Relaxed structures: P42/mnm RuO2(110) on Fm-3m Au(100)

4 cells of RuO2(110) on 9 of Au(100), with [1-1-2] along [011]; the film is strained by −0.9% and −2.4% in the plane and +0.7% along its normal. The learned potential PET-MAD placed the film on the substrate, for up to three pairs of terminations. DFT then relaxed up to 6 Å on each side of the interface, with the rest of the substrate held and the rest of the film rigid, and the same atoms of each slab alone.

The interface (54 Au, 64 O and 32 Ru atoms), relaxed in r2SCAN+rVV10:
150
Lattice="8.722 0 0 0 8.722 0 0 0 38.4" pbc="T T F"
Au 1.456 1.448 7.22
Au 4.364 1.448 7.22
Au 7.271 1.448 7.22
Au 1.456 4.355 7.22
Au 4.364 4.355 7.22
Au 7.271 4.355 7.22
Au 1.456 7.262 7.22
Au 4.364 7.262 7.22
Au 7.271 7.262 7.22
Au 0.001 2.9 9.257
Au 2.908 2.9 9.257
Au 5.816 2.9 9.257
Au 0.001 5.807 9.257
Au 2.908 5.807 9.257
Au 5.816 5.807 9.257
Au 0.001 8.715 9.257
Au 2.908 8.715 9.257
Au 5.816 8.715 9.257
Au 1.46 1.457 11.325
Au 4.368 1.457 11.325
Au 7.275 1.457 11.325
Au 1.46 4.364 11.325
Au 4.368 4.364 11.325
Au 7.275 4.364 11.325
Au 1.46 7.271 11.325
Au 4.368 7.271 11.325
Au 7.275 7.271 11.325
Au 0.007 0 13.383
Au 2.914 0.004 13.371
Au 5.823 0.01 13.378
Au 0.01 2.914 13.378
Au 2.92 2.913 13.378
Au 5.822 2.912 13.36
Au 0.01 5.822 13.358
Au 2.91 5.819 13.383
Au 5.824 5.822 13.378
Au 7.28 4.369 15.332
Au 7.27 1.437 15.447
Au 1.454 1.479 15.414
Au 4.375 1.464 15.41
Au 4.346 4.36 15.447
Au 1.455 7.266 15.397
Au 4.389 7.266 15.415
Au 1.485 4.369 15.468
Au 7.279 7.297 15.468
Au 8.59 3.037 17.342
Au 5.946 5.68 17.341
Au 5.676 0.111 17.396
Au 3.022 2.766 17.393
Au 2.828 5.973 17.384
Au 0.161 8.64 17.381
Au 2.911 0.001 17.616
Au 5.836 2.925 17.626
Au 0.004 5.816 17.608
O 8.484 1.156 19.157
O 1.982 3.345 19.192
O 4.071 5.569 19.157
O 6.26 7.789 19.192
O 8.221 3.623 20.316
O 6.541 5.303 20.313
Ru 7.382 0.107 20.406
O 2.178 0.944 20.402
Ru 4.11 1.192 20.445
O 6.043 1.443 20.396
Ru 0.843 2.276 20.391
O 4.361 3.126 20.392
Ru 6.291 3.373 20.41
Ru 3.025 4.464 20.406
Ru 8.471 5.553 20.406
O 1.681 5.803 20.375
Ru 5.193 6.647 20.391
O 8.721 7.485 20.371
Ru 1.931 7.735 20.437
O 3.862 7.982 20.406
O 8.47 1.205 21.646
O 1.914 3.379 21.64
O 4.123 5.552 21.646
O 6.297 7.718 21.641
O 4.11 1.196 22.34
O 6.293 3.379 22.329
O 8.467 5.554 22.328
O 1.926 7.735 22.337
Ru 3.018 0.104 23.571
O 6.537 0.945 23.559
Ru 8.47 1.196 23.566
O 1.681 1.444 23.564
Ru 5.203 2.289 23.567
O 8.718 3.127 23.566
Ru 1.927 3.376 23.563
O 3.859 3.623 23.562
Ru 7.38 4.466 23.564
O 2.178 5.308 23.56
Ru 4.11 5.556 23.566
O 6.041 5.804 23.57
Ru 0.835 6.642 23.566
O 4.358 7.489 23.561
Ru 6.29 7.735 23.563
O 8.223 7.986 23.564
O 4.109 1.195 24.809
O 6.289 3.375 24.809
O 8.47 5.556 24.809
O 1.929 7.736 24.809
O 8.468 1.197 25.503
O 1.927 3.378 25.503
O 4.107 5.559 25.503
O 6.288 7.739 25.503
Ru 7.377 0.107 26.731
O 6.037 1.449 26.748
Ru 0.835 2.288 26.731
O 8.217 3.629 26.748
Ru 3.016 4.468 26.731
O 1.676 5.81 26.748
Ru 5.196 6.649 26.731
O 3.856 7.99 26.748
O 2.176 0.946 26.75
Ru 4.106 1.197 26.768
O 4.357 3.127 26.75
Ru 6.287 3.377 26.768
O 6.537 5.307 26.75
Ru 8.467 5.558 26.768
O 8.718 7.488 26.75
Ru 1.926 7.738 26.768
O 8.467 1.197 27.953
O 1.925 3.378 27.953
O 4.106 5.558 27.953
O 6.287 7.739 27.953
O 4.113 1.191 28.713
O 6.294 3.372 28.713
O 8.474 5.552 28.713
O 1.933 7.733 28.713
Ru 8.472 1.195 29.83
Ru 1.93 3.375 29.83
Ru 4.111 5.556 29.83
Ru 6.291 7.737 29.83
Ru 3.018 0.104 30.009
O 6.549 0.935 29.977
O 1.671 1.455 29.965
Ru 5.198 2.284 30.009
O 0.008 3.116 29.977
O 3.852 3.636 29.965
Ru 7.379 4.465 30.009
O 2.188 5.297 29.977
O 6.032 5.816 29.965
Ru 0.837 6.645 30.009
O 4.369 7.477 29.977
O 8.213 7.997 29.965
O 4.102 1.198 31.125
O 6.283 3.378 31.125
O 8.463 5.559 31.125
O 1.922 7.739 31.125

The strained slab of P42/mnm RuO2(110) alone (64 O and 32 Ru atoms), relaxed in r2SCAN+rVV10:
96
Lattice="8.722 0 0 0 8.722 0 0 0 25.6" pbc="T T F"
O 8.47 1.199 6.825
O 1.929 3.379 6.827
O 4.109 5.56 6.825
O 6.29 7.74 6.827
Ru 7.386 0.103 7.924
Ru 0.844 2.283 7.924
Ru 3.025 4.464 7.924
Ru 5.205 6.644 7.924
O 2.195 0.932 7.991
O 6.035 1.454 8.001
O 4.376 3.113 7.991
O 8.215 3.634 8.001
O 6.556 5.293 7.991
O 1.674 5.815 8.001
O 0.015 7.474 7.991
O 3.854 7.995 8.001
Ru 4.115 1.193 8.153
Ru 6.296 3.373 8.153
Ru 8.476 5.554 8.153
Ru 1.935 7.734 8.153
O 8.477 1.193 9.248
O 1.935 3.373 9.248
O 4.115 5.554 9.248
O 6.296 7.735 9.248
O 4.111 1.198 10.012
O 6.291 3.378 10.012
O 8.472 5.559 10.012
O 1.93 7.739 10.012
Ru 3.021 0.107 11.24
O 6.541 0.948 11.194
Ru 8.473 1.197 11.176
O 1.682 1.446 11.199
Ru 5.202 2.287 11.24
O 0 3.128 11.194
Ru 1.931 3.377 11.176
O 3.862 3.627 11.199
Ru 7.382 4.468 11.24
O 2.18 5.309 11.194
Ru 4.112 5.558 11.176
O 6.043 5.807 11.199
Ru 0.841 6.648 11.24
O 4.361 7.489 11.194
Ru 6.292 7.739 11.176
O 8.223 7.988 11.199
O 4.112 1.196 12.454
O 6.292 3.377 12.454
O 8.473 5.558 12.454
O 1.931 7.738 12.454
O 8.471 1.199 13.148
O 1.929 3.38 13.148
O 4.11 5.56 13.148
O 6.29 7.741 13.148
Ru 7.38 0.109 14.376
O 2.179 0.948 14.396
Ru 4.109 1.198 14.413
O 6.04 1.451 14.393
Ru 0.838 2.289 14.376
O 4.36 3.128 14.396
Ru 6.29 3.379 14.413
O 8.22 3.631 14.393
Ru 3.019 4.47 14.376
O 6.54 5.309 14.396
Ru 8.47 5.559 14.413
O 1.679 5.812 14.393
Ru 5.199 6.65 14.376
O 8.721 7.489 14.396
Ru 1.929 7.74 14.413
O 3.859 7.992 14.393
O 8.47 1.199 15.598
O 1.928 3.38 15.598
O 4.109 5.56 15.598
O 6.289 7.741 15.598
O 4.116 1.193 16.358
O 6.296 3.374 16.358
O 8.477 5.554 16.358
O 1.935 7.735 16.358
Ru 8.474 1.197 17.475
Ru 1.933 3.377 17.475
Ru 4.113 5.558 17.475
Ru 6.294 7.738 17.475
O 6.552 0.937 17.622
O 1.674 1.457 17.61
O 0.01 3.118 17.622
O 3.854 3.637 17.61
O 2.191 5.298 17.622
O 6.035 5.818 17.61
O 4.371 7.479 17.622
O 8.215 7.998 17.61
Ru 3.021 0.105 17.654
Ru 5.201 2.286 17.654
Ru 7.381 4.466 17.654
Ru 0.84 6.647 17.654
O 4.105 1.2 18.77
O 6.285 3.38 18.77
O 8.466 5.561 18.77
O 1.924 7.741 18.77
